Relaxed surfaces of RhTe2 (C2/m)

Miller indices refer to the conventional cell with roughly a = 20.0 Å, b = 4.0 Å, c = 5.4 Å, beta = 90.3°. A slab's termination, or an adsorbate's site, needn't be the most stable one. Unless it was free, the lattice is the bulk crystal's, which may come from another functional.

A (20-1) slab (6 Rh and 12 Te atoms), relaxed in RPBE with the first 8 atoms held:
18
Lattice="4.0824 0 0 2.0412 11.5328 0 0 0 23.6008" pbc="T T F"
Te 2.041 8.358 10.034
Te 2.041 2.649 10.374
Te 4.082 11.49 11.63
Te 4.082 5.78 11.971
Rh 2.041 4.106 12.583
Te 2.041 8.833 13.237
Rh 0 0 13.403
Te 4.082 2.7 13.568
Te 4.082 8.32 7.257
Te 4.082 4.977 7.908
Rh 2.041 6.717 8.019
Te 2.041 11.482 8.366
Rh 4.082 2.523 8.885
Rh 4.082 9.994 9.433
Rh 4.082 7.405 14.131
Te 2.041 5.713 14.803
Te 2.041 0.017 15.204
Te 4.082 8.902 16.287

A (20-1) slab (6 Rh and 12 Te atoms), relaxed in RPBE with the first 9 atoms held:
18
Lattice="4.0824 0 0 2.0412 11.5328 0 0 0 23.6008" pbc="T T F"
Te 4.082 8.32 6.007
Te 4.082 4.977 6.658
Rh 2.041 6.717 6.769
Te 2.041 11.482 7.116
Rh 4.082 2.523 7.635
Rh 4.082 9.994 8.183
Te 2.041 8.358 8.784
Te 2.041 2.649 9.124
Te 4.082 11.49 10.38
Te 4.082 5.622 10.716
Rh 2.041 4.026 11.376
Te 2.041 8.709 11.863
Rh 2.041 11.395 12.072
Te 4.082 2.603 12.53
Rh 4.082 7.304 12.807
Te 2.041 5.647 13.555
Te 4.082 11.403 13.891
Te 4.082 8.776 14.982

A (20-1) slab (6 Rh and 12 Te atoms), relaxed in RPBE with the first 9 atoms held:
18
Lattice="4.0824 0 0 2.0412 11.5328 0 0 0 23.6008" pbc="T T F"
Te 4.082 8.902 6.064
Te 2.041 0.017 7.146
Te 2.041 5.713 7.548
Rh 4.082 7.405 8.22
Te 4.082 2.7 8.783
Rh 0 0 8.948
Te 2.041 8.833 9.114
Rh 2.041 4.106 9.768
Te 4.082 5.78 10.38
Te 2.041 0.011 10.69
Te 2.041 2.718 11.965
Te 2.041 8.455 12.236
Rh 4.082 10.06 12.876
Rh 4.082 2.578 13.449
Te 0 0 13.96
Rh 2.041 6.781 14.242
Te 4.082 5.046 14.387
Te 4.082 8.369 15.039

A (20-1) slab with H added as an adsorbate (1 H, 12 Rh and 24 Te atoms), relaxed in RPBE with the first 18 atoms held:
37
Lattice="8.1648 0 0 2.0412 11.5328 0 0 0 23.6008" pbc="T T F"
Te 4.082 8.902 6.064
Te 8.165 8.902 6.064
Te 2.041 0.017 7.146
Te 6.124 0.017 7.146
Te 2.041 5.713 7.548
Te 6.124 5.713 7.548
Rh 4.082 7.405 8.22
Rh 8.165 7.405 8.22
Te 4.082 2.7 8.783
Te 8.165 2.7 8.783
Rh 0 0 8.948
Rh 4.082 0 8.948
Te 2.041 8.833 9.114
Te 6.124 8.833 9.114
Rh 2.041 4.106 9.768
Rh 6.124 4.106 9.768
Te 4.082 5.78 10.38
Te 8.165 5.78 10.38
Te 2.043 0.024 10.676
Te 6.123 0.024 10.675
Te 2.044 2.715 11.962
Te 6.123 2.712 11.959
Te 2.042 8.467 12.134
Te 6.125 8.46 12.204
Rh 4.078 10.049 12.83
Rh 8.172 10.05 12.829
Rh 4.084 2.559 13.443
Rh 8.166 2.559 13.441
Te 2.042 11.513 13.929
Te 6.124 11.51 13.944
Rh 6.127 6.784 14.206
Te 4.121 5.011 14.394
Te 8.133 5.013 14.39
Rh 2.046 6.707 14.384
Te 4.104 8.382 14.998
Te 8.149 8.384 14.997
H 2.051 6.5 15.919

A (20-1) slab with H added as an adsorbate (1 H, 12 Rh and 24 Te atoms), relaxed in RPBE with the first 18 atoms held:
37
Lattice="8.1648 0 0 2.0412 11.5328 0 0 0 23.6008" pbc="T T F"
Te 4.082 8.32 6.007
Te 8.165 8.32 6.007
Te 4.082 4.977 6.658
Te 8.165 4.977 6.658
Rh 2.041 6.717 6.769
Rh 6.124 6.717 6.769
Te 2.041 11.482 7.116
Te 6.124 11.482 7.116
Rh 4.082 2.523 7.635
Rh 8.165 2.523 7.635
Rh 4.082 9.994 8.183
Rh 8.165 9.994 8.183
Te 2.041 8.358 8.784
Te 6.124 8.358 8.784
Te 2.041 2.649 9.124
Te 6.124 2.649 9.124
Te 4.082 11.49 10.38
Te 8.165 11.49 10.38
Te 4.087 5.633 10.723
Te 8.167 5.626 10.714
Rh 2.045 4.028 11.371
Rh 6.125 4.025 11.374
Te 2.041 8.709 11.859
Te 6.129 8.706 11.866
Rh 2.042 11.389 12.076
Rh 6.122 11.39 12.08
Te 4.082 2.607 12.529
Te 8.17 2.606 12.523
Rh 4.083 7.3 12.815
Rh 8.171 7.296 12.804
Te 2.042 5.641 13.555
Te 6.13 5.639 13.559
Te 8.166 11.412 13.884
Te 4.079 11.451 13.87
Te 4.084 8.784 15.015
Te 8.143 8.793 15.001
H 2.287 8.87 15.216

A (20-1) slab with CH3 added as an adsorbate (1 C, 3 H, 12 Rh and 24 Te atoms), relaxed in RPBE with the first 18 atoms held:
40
Lattice="8.1648 0 0 2.0412 11.5328 0 0 0 23.6008" pbc="T T F"
Te 4.082 8.902 6.064
Te 8.165 8.902 6.064
Te 2.041 0.017 7.146
Te 6.124 0.017 7.146
Te 2.041 5.713 7.548
Te 6.124 5.713 7.548
Rh 4.082 7.405 8.22
Rh 8.165 7.405 8.22
Te 4.082 2.7 8.783
Te 8.165 2.7 8.783
Rh 0 0 8.948
Rh 4.082 0 8.948
Te 2.041 8.833 9.114
Te 6.124 8.833 9.114
Rh 2.041 4.106 9.768
Rh 6.124 4.106 9.768
Te 4.082 5.78 10.38
Te 8.165 5.78 10.38
Te 4.082 11.519 10.697
Te 8.164 11.516 10.694
Te 2.087 2.713 11.948
Te 6.08 2.713 11.946
Te 2.059 8.441 12.26
Te 6.108 8.47 12.279
Rh 8.155 10.07 12.934
Rh 4.09 10.074 12.956
Rh 8.167 2.684 13.398
Rh 4.083 2.609 13.48
Te 8.161 5.291 13.688
Te 8.156 0.061 13.88
Te 4.088 0.028 14.004
Rh 2.075 6.822 14.34
Rh 6.08 6.812 14.331
Te 4.078 5.038 14.542
Te 4.091 8.393 15.123
Te 8.149 8.368 15.076
C 8.116 0.085 16.067
H 0.832 0.643 16.402
H 7.19 0.589 16.362
H 2.014 10.589 16.438

A (20-1) slab with CH3 added as an adsorbate (1 C, 3 H, 12 Rh and 24 Te atoms), relaxed in RPBE with the first 18 atoms held:
40
Lattice="8.1648 0 0 2.0412 11.5328 0 0 0 23.6008" pbc="T T F"
Te 4.082 8.902 6.064
Te 8.165 8.902 6.064
Te 2.041 0.017 7.146
Te 6.124 0.017 7.146
Te 2.041 5.713 7.548
Te 6.124 5.713 7.548
Rh 4.082 7.405 8.22
Rh 8.165 7.405 8.22
Te 4.082 2.7 8.783
Te 8.165 2.7 8.783
Rh 0 0 8.948
Rh 4.082 0 8.948
Te 2.041 8.833 9.114
Te 6.124 8.833 9.114
Rh 2.041 4.106 9.768
Rh 6.124 4.106 9.768
Te 4.082 5.78 10.38
Te 8.165 5.78 10.38
Te 2.039 0.025 10.668
Te 6.121 0.021 10.676
Te 1.993 2.707 11.936
Te 6.141 2.705 11.939
Te 2.019 8.542 12.22
Te 6.116 8.502 12.182
Rh 4.08 10.113 12.852
Rh 8.137 10.105 12.871
Rh 4.063 2.639 13.39
Rh 8.149 2.616 13.457
Te 4.026 5.28 13.686
Te 4.064 0.076 13.924
Te 8.153 0.038 13.954
Rh 1.958 6.854 14.218
Te 8.18 5.072 14.419
Rh 6.07 6.744 14.536
Te 3.998 8.462 15.013
Te 8.133 8.432 15.056
C 5.797 6.182 16.576
H 6.089 5.133 16.695
H 4.745 6.302 16.863
H 6.429 6.824 17.2
